Relaxed crystal structures

Hg2ZnSe3 (Imm2), relaxed in r2SCAN:
{"group": "Imm2", "cell": {"a": 4.22, "b": 12.714, "c": 6.043}, "sites": [["Hg", "4d", 0, 0.3376, 0], ["Zn", "2a", 0, 0, 0.0015], ["Se", "2b", 0, 0.5, 0.7204], ["Se", "4d", 0, 0.158, 0.7696]]}

Hg2ZnS3 (Imm2), relaxed in r2SCAN:
{"group": "Imm2", "cell": {"a": 4.027, "b": 12.161, "c": 5.786}, "sites": [["Hg", "4d", 0, 0.3374, 0], ["Zn", "2a", 0, 0, 0.0033], ["S", "2b", 0, 0.5, 0.7196], ["S", "4d", 0, 0.1569, 0.7726]]}

HgCd2S3 (Imm2), relaxed in r2SCAN:
{"group": "Imm2", "cell": {"a": 4.171, "b": 12.493, "c": 5.884}, "sites": [["Cd", "4d", 0, 0.3331, 0], ["Hg", "2a", 0, 0, -0.0015], ["S", "2b", 0, 0.5, 0.7528], ["S", "4d", 0, 0.168, 0.747]]}
